Relaxed structures from a DFT study of a Ge dangling bond (backed by three Ge) near the interface of Al2O3 on Ge(001)

They can include metastable forms and reference structures, such as a clean host or a free molecule. Learned potentials proposed many of the starting structures, and made any amorphous part.

A reaction's end (Al52FGe96H4O90, net moment 1 μB), relaxed in r2SCAN:
243
Lattice="11.3521 0 0 0 11.3521 0 0.9681 0.4424 29.8057" pbc="T T T"
O 8.533 8.769 0.086
Ge 5.024 10.582 0.424
Ge 2.076 1.965 0.516
Ge 4.41 4.235 0.484
Ge 7.503 1.423 0.699
Ge 10.595 4.881 0.718
Ge 1.078 6.54 0.808
Ge 7.471 7.462 0.826
Ge 9.894 9.722 0.876
Ge 3.358 0.324 1.894
Ge 5.985 2.935 1.919
Ge 0.295 3.033 1.901
Ge 3.078 5.737 1.955
Ge 5.827 8.8 1.971
Ge 8.85 5.859 2.09
Ge 0.245 8.471 2.073
Ge 8.777 0.059 2.208
Ge 1.757 10.125 3.219
Ge 4.465 7.256 3.329
Ge 10.288 1.56 3.387
Ge 7.341 4.418 3.366
Ge 4.638 1.595 3.504
Ge 1.752 4.301 3.458
Ge 7.326 9.994 3.544
Ge 10.185 7.23 3.619
Ge 0.359 0.135 4.777
Ge 8.799 2.979 4.778
Ge 5.927 5.854 4.778
Ge 3.079 8.68 4.761
Ge 5.974 0.121 4.916
Ge 3.152 2.94 4.902
Ge 0.306 5.739 4.868
Ge 8.761 8.638 4.974
Ge 4.547 4.426 6.248
Ge 1.687 7.24 6.231
Ge 10.24 10.104 6.246
Ge 1.726 1.515 6.292
Ge 7.412 1.565 6.262
Ge 10.21 4.355 6.264
Ge 7.333 7.194 6.31
Ge 4.505 10.042 6.255
Ge 8.827 0.158 7.682
Ge 0.272 2.941 7.685
Ge 5.957 2.978 7.652
Ge 3.111 5.825 7.658
Ge 8.787 5.77 7.682
Ge 0.256 8.636 7.658
Ge 5.924 8.641 7.694
Ge 3.116 11.438 7.705
Ge 4.545 1.537 9.088
Ge 10.223 1.546 9.133
Ge 1.698 4.388 9.093
Ge 7.378 4.351 9.09
Ge 4.508 7.22 9.098
Ge 10.189 7.216 9.102
Ge 1.66 10.037 9.09
Ge 7.373 10.082 9.084
Ge 5.98 0.157 10.534
Ge 3.078 2.906 10.51
Ge 8.774 2.943 10.53
Ge 5.944 5.776 10.456
Ge 11.623 5.801 10.528
Ge 3.067 8.626 10.489
Ge 8.767 8.652 10.513
Ge 11.626 11.459 10.527
Ge 4.556 4.324 11.85
Ge 10.213 4.335 11.928
Ge 7.311 7.206 11.883
Ge 4.472 10.077 11.854
Ge 10.184 10.084 11.946
Ge 1.662 1.492 12.004
Ge 7.413 1.539 12.022
Ge 1.675 7.251 11.963
Ge 3.13 5.721 13.223
Ge 5.799 8.604 13.234
Ge 8.802 5.828 13.252
Ge 11.478 2.819 13.426
Ge 5.979 3.019 13.372
Ge 11.634 8.751 13.386
Ge 3.125 11.417 13.412
Ge 8.832 11.468 13.475
Ge 1.694 4.297 14.585
Ge 7.232 9.973 14.621
Ge 4.37 7.207 14.696
Ge 10.156 7.293 14.66
Ge 4.627 1.491 14.769
Ge 7.448 4.458 14.762
Ge 1.64 10.151 14.982
Ge 10.047 1.578 15.155
Ge 11.635 5.804 15.827
Ge 6.195 6.146 15.935
Ge 2.983 2.777 16.02
Ge 8.55 8.548 16.031
Ge 2.681 8.246 16.188
Ge 6.002 11.391 16.15
Ge 8.05 2.736 16.419
Ge 11.869 0.435 16.593
O 7.479 7.199 16.669
O 1.344 6.999 16.787
H 10.931 5.073 16.981
O 1.706 1.924 17.081
F 4.602 10.626 17.063
H 6.856 0.56 17.288
O 9.14 9.481 17.357
O 6.395 3.246 17.479
O 3.523 3.572 17.527
O 5.707 5.881 17.66
O 3.535 8.399 17.65
O 8.787 2.572 18.051
O 6.512 9.155 18.085
O 11.698 11.007 18.117
Al 5.082 4.263 18.177
Al 6.603 7.366 18.535
Al 4.782 9.213 18.544
Al 1.833 3.178 18.574
Al 1.016 6.729 18.597
O 1.805 5.105 18.773
Al 7.083 2.438 18.995
O 11.445 3.076 19.036
Al 8.377 9.347 18.973
O 5.822 1.275 19.17
O 1.225 8.308 19.191
O 10.778 6.161 19.343
O 8.167 7.552 19.351
Al 11.691 9.772 19.412
Al 9.917 2.216 19.594
O 5.175 7.767 19.595
O 4.527 4.681 19.769
O 10.06 9.15 19.847
O 4.443 10.395 19.847
O 7.694 10.588 20.044
O 6.942 3.808 20.114
Al 11.177 4.561 20.118
O 8.226 1.741 20.192
O 2.568 3.01 20.189
Al 6.024 11.272 20.174
Al 2.822 4.911 20.297
Al 9.804 7.411 20.323
O 10.325 0.662 20.59
O 9.758 3.709 20.725
O 1.389 10.673 20.698
O 3.039 6.554 21.052
Al 3.134 10.478 21.059
Al 5.69 4.431 21.192
O 1.137 4.943 21.255
Al 4.6 7.544 21.251
Al 8.569 11.653 21.317
Al 8.191 3.187 21.414
Al 11.675 0.421 21.67
O 5.675 6.138 21.681
O 11.206 7.334 21.718
O 8.794 6.978 21.819
Al 2.741 2.413 21.868
Al 1.461 6.586 21.908
O 3.462 0.666 21.994
O 3.55 9.003 21.992
O 6.23 11.496 21.952
O 4.545 3.36 22.069
O 6.263 8.495 22.15
O 0.991 1.902 22.308
Al 7.096 6.951 22.316
O 8.615 1.734 22.484
O 7.273 4.277 22.471
O 8.514 10.358 22.676
Al 4.912 0.607 23.052
Al 10.062 7.102 23.055
Al 6.773 9.881 23.107
O 11.29 10.89 23.168
O 2.575 3.252 23.509
O 1.766 6.656 23.577
Al 4.295 3.49 23.827
Al 3.872 9.08 23.753
O 5.123 10.395 23.878
Al 0.894 2.689 24.043
O 7.405 6.464 24
Al 9.763 10.267 23.982
Al 8.822 1.867 24.183
Al 7.127 4.601 24.188
O 10.398 5.79 24.239
O 10.024 8.464 24.172
O 4.843 1.849 24.296
O 10.283 2.882 24.392
O 4.447 7.624 24.41
O 5.303 4.792 24.562
O 2.597 10.014 24.64
Al 1.058 10.91 24.571
O 7.369 2.762 24.663
Al 12.147 5.917 24.719
O 7.159 9.155 24.85
O 9.03 11.623 24.971
O 1.319 1.233 25.057
O 0.857 4.229 25.187
Al 9.956 4.381 25.39
Al 7.656 7.507 25.393
Al 4.919 6.365 25.452
O 11.22 10.073 25.592
O 8.181 4.717 25.734
Al 10.739 8.259 25.944
Al 5.184 1.497 26.044
O 12.046 6.983 26.135
O 6.585 0.406 26.189
Al 6.436 10.004 26.286
O 3.738 0.581 26.438
Al 7.314 3.247 26.404
O 9.065 7.663 26.42
Al 3.269 10.143 26.362
O 6.355 6.913 26.491
O 2.779 3.092 26.636
O 3.797 5.885 26.735
Al 8.41 11.716 26.725
Al 2.14 1.437 26.751
O 5.631 3.011 26.846
Al 0.934 3.828 26.965
O 2.785 8.505 26.971
O 4.9 9.614 26.985
O 8.478 2.157 27.064
O 10.468 4.027 27.055
O 1.716 10.965 27.231
Al 2.17 6.825 27.271
O 7.937 9.991 27.331
Al 11.284 10.576 27.437
O 11.97 2.161 27.519
Al 3.514 4.327 27.59
O 10.012 11.753 27.556
O 10.739 8.909 27.671
Al 10.163 2.272 27.798
O 1.808 5.076 27.865
Al 9.001 8.691 27.95
Al 6.407 6.838 28.291
Al 3.896 8.618 28.446
O 6.271 5.198 28.892
O 8.015 7.479 28.901
H 5.552 10.551 28.87
O 2.656 1.353 28.987
O 2.553 7.329 28.978
Al 2.152 11.04 28.999
H 10.981 5.059 29.148
O 5.257 7.79 29.098
O 11.784 10.814 29.315
O 3.979 3.769 29.367
O 9.691 2.572 29.496
O 3.305 9.916 29.48
O 7.336 0.748 29.69

A reaction's end (Al52FGe96H3O90), relaxed in r2SCAN:
242
Lattice="11.3521 0 0 0 11.3521 0 0.9681 0.4424 29.8057" pbc="T T T"
O 8.555 8.751 0.087
Ge 2.086 1.977 0.516
Ge 4.408 4.232 0.492
Ge 5.032 10.582 0.461
Ge 7.509 1.422 0.712
Ge 10.601 4.88 0.74
Ge 1.083 6.544 0.81
Ge 7.474 7.463 0.842
Ge 9.911 9.727 0.871
Ge 3.361 0.333 1.915
Ge 5.989 2.934 1.934
Ge 0.307 3.033 1.921
Ge 3.084 5.74 1.964
Ge 5.844 8.805 2.008
Ge 8.853 5.857 2.111
Ge 0.256 8.475 2.081
Ge 8.789 0.056 2.217
Ge 1.765 10.122 3.241
Ge 10.298 1.552 3.406
Ge 7.347 4.411 3.39
Ge 4.474 7.25 3.351
Ge 4.648 1.596 3.528
Ge 1.762 4.305 3.478
Ge 10.195 7.233 3.633
Ge 7.345 9.999 3.576
Ge 0.367 0.129 4.803
Ge 8.806 2.967 4.803
Ge 5.934 5.847 4.805
Ge 3.087 8.674 4.786
Ge 5.982 0.123 4.948
Ge 3.16 2.942 4.927
Ge 0.313 5.74 4.891
Ge 8.775 8.634 5.003
Ge 1.735 1.51 6.316
Ge 7.423 1.56 6.308
Ge 10.217 4.347 6.285
Ge 4.554 4.421 6.283
Ge 1.697 7.233 6.265
Ge 7.342 7.187 6.335
Ge 4.514 10.034 6.282
Ge 10.254 10.096 6.281
Ge 8.836 0.136 7.727
Ge 0.277 2.932 7.71
Ge 5.966 2.981 7.697
Ge 3.122 5.821 7.7
Ge 8.792 5.757 7.708
Ge 0.27 8.63 7.699
Ge 5.93 8.631 7.723
Ge 3.123 11.431 7.731
Ge 4.563 1.515 9.118
Ge 1.704 4.371 9.124
Ge 7.382 4.364 9.143
Ge 4.521 7.219 9.145
Ge 10.196 7.196 9.129
Ge 1.677 10.033 9.135
Ge 7.379 10.052 9.131
Ge 10.233 1.538 9.167
Ge 3.098 2.888 10.531
Ge 5.96 5.802 10.532
Ge 3.094 8.634 10.544
Ge 8.768 2.923 10.559
Ge 11.63 5.787 10.558
Ge 8.762 8.597 10.561
Ge 11.635 11.45 10.572
Ge 5.992 11.488 10.58
Ge 4.564 4.309 11.875
Ge 10.19 4.334 11.942
Ge 4.506 10.066 11.939
Ge 1.711 1.47 12.035
Ge 1.682 7.248 11.985
Ge 7.317 7.21 12.021
Ge 10.17 10.052 11.956
Ge 7.409 1.529 12.069
Ge 3.147 5.721 13.234
Ge 11.535 2.846 13.382
Ge 5.949 2.994 13.421
Ge 8.759 5.723 13.358
Ge 5.862 8.692 13.409
Ge 11.618 8.727 13.4
Ge 3.184 11.428 13.497
Ge 8.811 11.4 13.493
Ge 1.687 4.32 14.59
Ge 4.467 7.117 14.722
Ge 10.134 7.264 14.662
Ge 4.667 1.499 14.919
Ge 7.485 4.236 14.901
Ge 7.209 10.132 14.914
Ge 10.273 1.421 15.007
Ge 1.703 10.068 14.972
Ge 11.628 5.81 15.843
Ge 2.945 2.796 16.019
Ge 6.279 6.027 16.017
Ge 8.566 8.529 16.061
Ge 8.336 2.281 16.21
Ge 2.742 8.17 16.158
Ge 6.293 0.543 16.542
Ge 0.62 0.349 16.575
O 7.496 7.177 16.713
O 1.365 6.981 16.799
H 10.933 5.065 16.994
O 1.692 1.885 17.073
F 4.753 10.678 17.062
O 9.244 9.381 17.401
O 6.109 3.324 17.542
O 3.358 3.657 17.536
O 3.512 8.495 17.631
O 5.641 5.971 17.712
O 8.804 2.616 17.929
O 6.577 9.203 18.116
O 11.645 11.023 18.12
Al 4.918 4.376 18.188
O 6.339 0.888 18.379
Al 4.801 9.333 18.419
Al 1.781 3.19 18.568
Al 0.978 6.753 18.604
Al 6.583 7.42 18.563
Al 7.127 2.553 18.765
O 1.71 5.119 18.826
O 11.406 3.075 19.026
Al 8.433 9.317 18.989
O 1.229 8.323 19.188
O 10.746 6.187 19.361
O 8.147 7.546 19.399
Al 11.688 9.775 19.407
Al 9.876 2.213 19.554
O 5.133 7.886 19.565
O 4.476 10.555 19.728
O 4.417 4.739 19.796
O 10.079 9.136 19.891
Al 6.144 11.262 19.897
O 8.159 1.764 20.07
O 6.807 3.718 20.095
Al 11.136 4.57 20.1
O 7.758 10.547 20.059
O 2.516 3.013 20.189
Al 2.725 4.918 20.334
Al 9.789 7.407 20.355
O 10.264 0.701 20.596
O 9.674 3.734 20.651
O 1.394 10.717 20.661
Al 3.167 10.553 20.975
O 2.968 6.58 21.051
Al 5.612 4.448 21.166
Al 4.532 7.555 21.175
Al 8.427 0.369 21.305
Al 8.103 3.201 21.341
O 1.067 4.94 21.296
O 6.227 0.606 21.524
Al 11.641 0.439 21.632
O 5.622 6.165 21.624
O 8.792 6.934 21.835
O 11.19 7.364 21.761
O 3.462 0.71 21.939
Al 2.698 2.418 21.869
Al 1.419 6.589 21.939
O 3.594 9.064 21.903
O 4.491 3.38 22.056
O 6.333 8.469 22.168
O 0.96 1.907 22.308
Al 7.081 6.888 22.29
O 8.567 1.799 22.436
O 7.229 4.335 22.423
O 8.426 10.433 22.724
Al 5.041 0.75 22.818
Al 10.035 7.116 23.078
O 11.29 10.89 23.135
Al 6.854 9.71 23.25
O 2.548 3.255 23.515
O 1.788 6.636 23.596
O 5.265 10.504 23.616
Al 3.96 9.19 23.657
Al 4.267 3.503 23.82
Al 0.868 2.698 24.038
O 7.383 6.465 24.001
Al 9.771 10.307 23.963
Al 8.82 1.896 24.136
O 4.888 1.863 24.207
Al 7.103 4.609 24.163
O 9.968 8.5 24.176
O 10.388 5.821 24.264
O 10.274 2.906 24.365
O 4.486 7.746 24.406
O 5.271 4.83 24.529
Al 1.09 10.922 24.525
O 7.376 2.789 24.635
O 2.671 10.071 24.585
Al 12.142 5.927 24.733
O 7.138 9.107 24.945
O 1.305 1.242 25.046
O 9.057 11.664 24.953
O 0.83 4.238 25.192
Al 9.954 4.392 25.389
Al 4.893 6.421 25.418
Al 7.663 7.441 25.438
O 11.264 10.076 25.563
O 8.173 4.738 25.721
Al 10.733 8.281 25.94
Al 5.207 1.49 25.958
O 12.037 7.006 26.134
O 6.604 0.391 26.157
Al 3.279 10.158 26.339
O 3.751 0.603 26.383
Al 7.316 3.261 26.388
O 9.073 7.656 26.448
Al 6.462 10.002 26.374
O 6.333 6.893 26.505
O 2.774 3.117 26.62
Al 2.152 1.454 26.726
O 3.768 5.914 26.695
Al 8.428 11.738 26.703
O 5.633 3.001 26.785
Al 0.928 3.839 26.966
O 2.78 8.53 26.962
O 4.898 9.64 27.001
O 8.474 2.17 27.057
O 10.458 4.03 27.056
O 1.74 10.986 27.221
Al 2.159 6.851 27.263
O 7.969 10.017 27.366
Al 11.306 10.6 27.412
O 10.032 0.421 27.523
O 11.98 2.173 27.517
Al 3.497 4.358 27.575
O 10.745 8.943 27.653
Al 10.167 2.281 27.796
O 1.798 5.096 27.858
Al 9.02 8.699 27.977
Al 6.397 6.836 28.306
Al 3.879 8.635 28.451
O 6.273 5.197 28.902
O 8.002 7.493 28.914
H 5.559 10.532 28.916
O 2.673 1.368 28.984
O 2.536 7.349 28.973
Al 2.159 11.06 28.994
O 5.238 7.793 29.091
H 10.989 5.05 29.171
O 11.789 10.829 29.304
O 3.975 3.788 29.355
O 9.692 2.561 29.494
O 3.297 9.928 29.49
O 7.339 0.745 29.711

A reaction's end (Al52FGe96H4O90, net moment 1 μB), relaxed in HSE06:
243
Lattice="11.3521 0 0 0 11.3521 0 0.9681 0.4424 29.8057" pbc="T T T"
O 8.549 8.757 0.081
Ge 2.075 1.966 0.518
Ge 4.402 4.238 0.485
Ge 5.026 10.566 0.453
Ge 7.492 1.423 0.696
Ge 10.607 4.876 0.739
Ge 1.083 6.547 0.809
Ge 7.483 7.464 0.817
Ge 9.898 9.721 0.863
Ge 3.354 0.317 1.9
Ge 5.981 2.934 1.918
Ge 0.313 3.033 1.923
Ge 3.083 5.739 1.959
Ge 5.85 8.794 1.993
Ge 8.852 5.856 2.094
Ge 0.249 8.476 2.072
Ge 8.787 0.062 2.197
Ge 1.766 10.117 3.225
Ge 4.481 7.246 3.336
Ge 10.302 1.549 3.391
Ge 7.347 4.407 3.369
Ge 4.644 1.591 3.505
Ge 1.769 4.303 3.468
Ge 10.195 7.227 3.619
Ge 7.35 9.995 3.551
Ge 0.371 0.122 4.784
Ge 8.81 2.965 4.778
Ge 5.939 5.841 4.786
Ge 3.092 8.67 4.764
Ge 5.987 0.119 4.915
Ge 3.166 2.935 4.909
Ge 0.318 5.736 4.87
Ge 8.777 8.632 4.981
Ge 1.705 7.227 6.238
Ge 4.526 10.032 6.249
Ge 1.741 1.503 6.294
Ge 7.428 1.551 6.271
Ge 10.224 4.341 6.259
Ge 4.563 4.412 6.261
Ge 7.349 7.182 6.312
Ge 10.26 10.09 6.256
Ge 8.841 0.133 7.694
Ge 0.285 2.929 7.683
Ge 5.978 2.967 7.663
Ge 3.127 5.812 7.671
Ge 8.804 5.752 7.68
Ge 0.276 8.62 7.667
Ge 5.938 8.63 7.693
Ge 3.141 11.426 7.7
Ge 4.575 1.511 9.092
Ge 10.239 1.531 9.132
Ge 7.399 4.343 9.101
Ge 1.712 4.365 9.099
Ge 4.531 7.211 9.105
Ge 10.209 7.187 9.103
Ge 1.695 10.021 9.087
Ge 7.391 10.047 9.099
Ge 3.11 2.887 10.503
Ge 8.785 2.918 10.532
Ge 5.975 5.782 10.468
Ge 11.638 5.777 10.539
Ge 3.091 8.612 10.5
Ge 8.778 8.594 10.526
Ge 11.659 11.443 10.51
Ge 6.007 11.483 10.547
Ge 4.583 4.317 11.834
Ge 10.204 4.323 11.934
Ge 4.503 10.05 11.874
Ge 10.216 10.046 11.897
Ge 1.705 1.466 11.988
Ge 7.427 1.525 12.037
Ge 1.691 7.233 11.966
Ge 7.339 7.168 11.954
Ge 3.16 5.706 13.211
Ge 8.772 5.716 13.347
Ge 5.85 8.618 13.29
Ge 11.545 2.829 13.374
Ge 5.961 2.999 13.375
Ge 11.622 8.713 13.371
Ge 3.163 11.406 13.417
Ge 8.874 11.404 13.423
Ge 1.729 4.285 14.581
Ge 4.474 7.112 14.697
Ge 10.151 7.255 14.665
Ge 7.257 10.037 14.682
Ge 4.676 1.446 14.791
Ge 7.485 4.234 14.89
Ge 1.704 10.063 14.929
Ge 10.273 1.422 15.021
Ge 11.687 5.812 15.828
Ge 2.994 2.745 16.016
Ge 6.278 6.033 15.993
Ge 8.554 8.534 16.037
Ge 2.768 8.195 16.134
Ge 6.382 0.405 16.217
Ge 8.305 2.275 16.223
Ge 0.641 0.336 16.557
O 7.464 7.205 16.688
O 1.421 6.984 16.79
H 10.992 5.088 16.994
O 1.724 1.856 17.06
F 4.813 10.902 17.326
O 9.18 9.43 17.369
O 3.391 3.613 17.537
O 6.107 3.214 17.592
O 3.556 8.641 17.562
O 5.669 5.921 17.691
O 8.748 2.515 17.961
O 6.582 9.198 18.145
O 11.685 10.99 18.095
Al 4.952 4.336 18.198
Al 4.828 9.369 18.467
Al 1.8 3.176 18.558
Al 0.99 6.74 18.588
Al 6.576 7.407 18.551
H 5.102 1.197 18.693
O 1.731 5.104 18.813
Al 7.101 2.565 18.893
O 11.415 3.071 18.994
Al 8.388 9.335 18.968
O 5.882 1.225 19.249
O 1.233 8.308 19.177
O 10.755 6.181 19.337
O 8.145 7.553 19.378
Al 11.692 9.761 19.389
O 5.115 7.854 19.547
Al 9.882 2.222 19.553
O 4.457 4.719 19.806
O 10.067 9.145 19.85
O 4.475 10.449 19.891
O 8.175 1.765 20.141
O 6.912 3.83 20.117
Al 11.167 4.57 20.073
O 7.746 10.594 20.074
O 2.539 2.995 20.181
Al 2.755 4.905 20.321
Al 9.781 7.414 20.332
Al 6.088 11.147 20.284
O 10.315 0.703 20.584
O 9.723 3.726 20.651
O 1.389 10.687 20.68
O 2.976 6.565 21.038
Al 3.128 10.49 21.069
Al 5.668 4.474 21.195
Al 4.526 7.552 21.177
Al 8.597 0.346 21.316
O 1.093 4.926 21.27
Al 8.161 3.222 21.377
O 5.649 6.2 21.643
Al 11.675 0.435 21.654
O 11.175 7.332 21.72
O 8.773 6.992 21.83
Al 2.726 2.422 21.873
Al 1.414 6.577 21.91
O 3.462 0.678 21.998
O 3.548 9.009 21.983
O 6.246 11.532 21.992
O 4.529 3.382 22.064
O 6.296 8.563 22.142
O 0.99 1.907 22.308
Al 7.069 7.002 22.308
O 8.616 1.788 22.447
O 7.241 4.314 22.447
O 8.528 10.409 22.688
Al 4.899 0.615 23.07
Al 10.038 7.114 23.061
Al 6.798 9.905 23.145
O 11.307 10.904 23.154
O 2.569 3.261 23.506
O 1.743 6.655 23.569
Al 3.883 9.085 23.748
Al 4.287 3.499 23.823
O 5.122 10.404 23.878
Al 0.887 2.702 24.041
O 7.373 6.49 23.991
Al 9.786 10.291 23.981
Al 8.823 1.892 24.153
Al 7.111 4.626 24.167
O 10.382 5.808 24.244
O 10.017 8.484 24.166
O 4.833 1.863 24.296
O 10.284 2.901 24.369
O 4.438 7.632 24.418
O 7.368 2.782 24.62
O 5.288 4.805 24.556
O 2.604 10.03 24.631
Al 1.067 10.928 24.566
Al 12.128 5.934 24.722
O 7.153 9.17 24.862
O 9.036 11.653 24.949
O 1.318 1.251 25.051
O 0.847 4.244 25.179
Al 9.944 4.389 25.375
Al 7.635 7.514 25.394
Al 4.905 6.373 25.458
O 11.211 10.094 25.57
O 8.171 4.727 25.704
Al 10.72 8.275 25.93
Al 5.182 1.504 26.043
O 12.036 7.01 26.125
O 6.585 0.415 26.167
Al 6.43 10.02 26.295
O 3.728 0.603 26.44
Al 7.314 3.25 26.363
O 9.049 7.676 26.411
Al 3.266 10.162 26.358
O 6.341 6.919 26.493
O 2.763 3.116 26.653
O 3.777 5.9 26.739
Al 8.411 11.73 26.695
Al 2.128 1.458 26.751
O 5.652 3.006 26.827
O 8.482 2.167 27.019
Al 0.912 3.845 26.955
O 10.451 4.04 27.038
O 2.777 8.527 26.97
O 4.891 9.638 26.979
O 1.703 10.984 27.214
Al 2.154 6.854 27.267
O 7.935 10.012 27.323
Al 11.273 10.594 27.421
O 10.004 0.416 27.537
O 11.953 2.18 27.503
Al 3.461 4.364 27.611
O 10.719 8.932 27.643
Al 10.148 2.284 27.782
O 1.773 5.105 27.855
Al 8.988 8.704 27.938
Al 6.393 6.851 28.295
Al 3.881 8.635 28.444
O 6.261 5.221 28.908
O 8.001 7.501 28.898
H 5.558 10.513 28.907
O 2.621 1.369 28.993
O 2.539 7.344 28.975
Al 2.138 11.054 28.982
O 5.24 7.806 29.087
H 10.995 5.038 29.172
O 11.775 10.808 29.295
O 3.961 3.783 29.371
O 9.655 2.574 29.47
O 3.291 9.937 29.465
O 7.317 0.745 29.722
